Relaxed surfaces of Ce2CoGe (Pmmn)

Miller indices refer to the conventional cell with roughly a = 4.5 Å, b = 4.2 Å, c = 9.3 Å. A slab's termination, or an adsorbate's site, needn't be the most stable one. Unless it was free, the lattice is the bulk crystal's, which may come from another functional.

A (001) slab (4 Ce, 2 Co and 2 Ge atoms, net moment 2.3 μB), relaxed in RPBE:
8
Lattice="4.2245 0 0 0 4.5695 0 0 0 22.583" pbc="T T F"
Ce 1.056 3.427 7.886
Ge 3.168 1.142 8.459
Co 1.056 1.142 9.883
Ce 3.168 3.427 10.564
Ce 1.056 1.142 12.019
Co 3.168 3.427 12.7
Ge 1.056 3.427 14.124
Ce 3.168 1.142 14.697

A (001) slab with N added as an adsorbate (8 Ce, 4 Co, 4 Ge and 1 N atoms, net moment 4.5 μB), relaxed in RPBE with the first 8 atoms held:
17
Lattice="4.2245 4.5695 0 -4.2245 4.5695 0 0 0 22.583" pbc="T T F"
Ce -3.168 3.427 6.636
Ce 1.056 3.427 6.636
Ge -1.056 1.142 7.209
Ge -1.056 5.712 7.209
Co 1.056 1.142 8.633
Co 1.056 5.712 8.633
Ce -1.056 3.427 9.314
Ce 3.168 3.427 9.314
Ce -3.168 5.685 10.744
Ce 1.056 5.725 10.764
Co -1.058 3.393 11.452
Co -1.054 7.963 11.452
Ge 1.056 3.606 12.798
Ge 1.056 7.991 12.842
Ce -0.883 1.274 13.596
Ce -1.229 5.844 13.595
N 1.056 2.14 14.139

A (001) slab with N added as an adsorbate (8 Ce, 4 Co, 4 Ge and 1 N atoms, net moment 0.8 μB), relaxed in RPBE with the first 8 atoms held:
17
Lattice="4.2245 4.5695 0 -4.2245 4.5695 0 0 0 22.583" pbc="T T F"
Ce -3.168 3.427 6.636
Ce 1.056 3.427 6.636
Ge -1.056 1.142 7.209
Ge -1.056 5.712 7.209
Co 1.056 1.142 8.633
Co 1.056 5.712 8.633
Ce -1.056 3.427 9.314
Ce 3.168 3.427 9.314
Ce 1.056 5.712 10.736
Ce 1.056 1.142 10.768
Co -1.056 3.427 11.453
Co 3.168 3.427 11.453
Ge 1.056 3.561 12.828
Ge 1.056 7.862 12.828
N 1.056 1.142 13.091
Ce -1.046 5.712 13.6
Ce 3.158 5.712 13.6
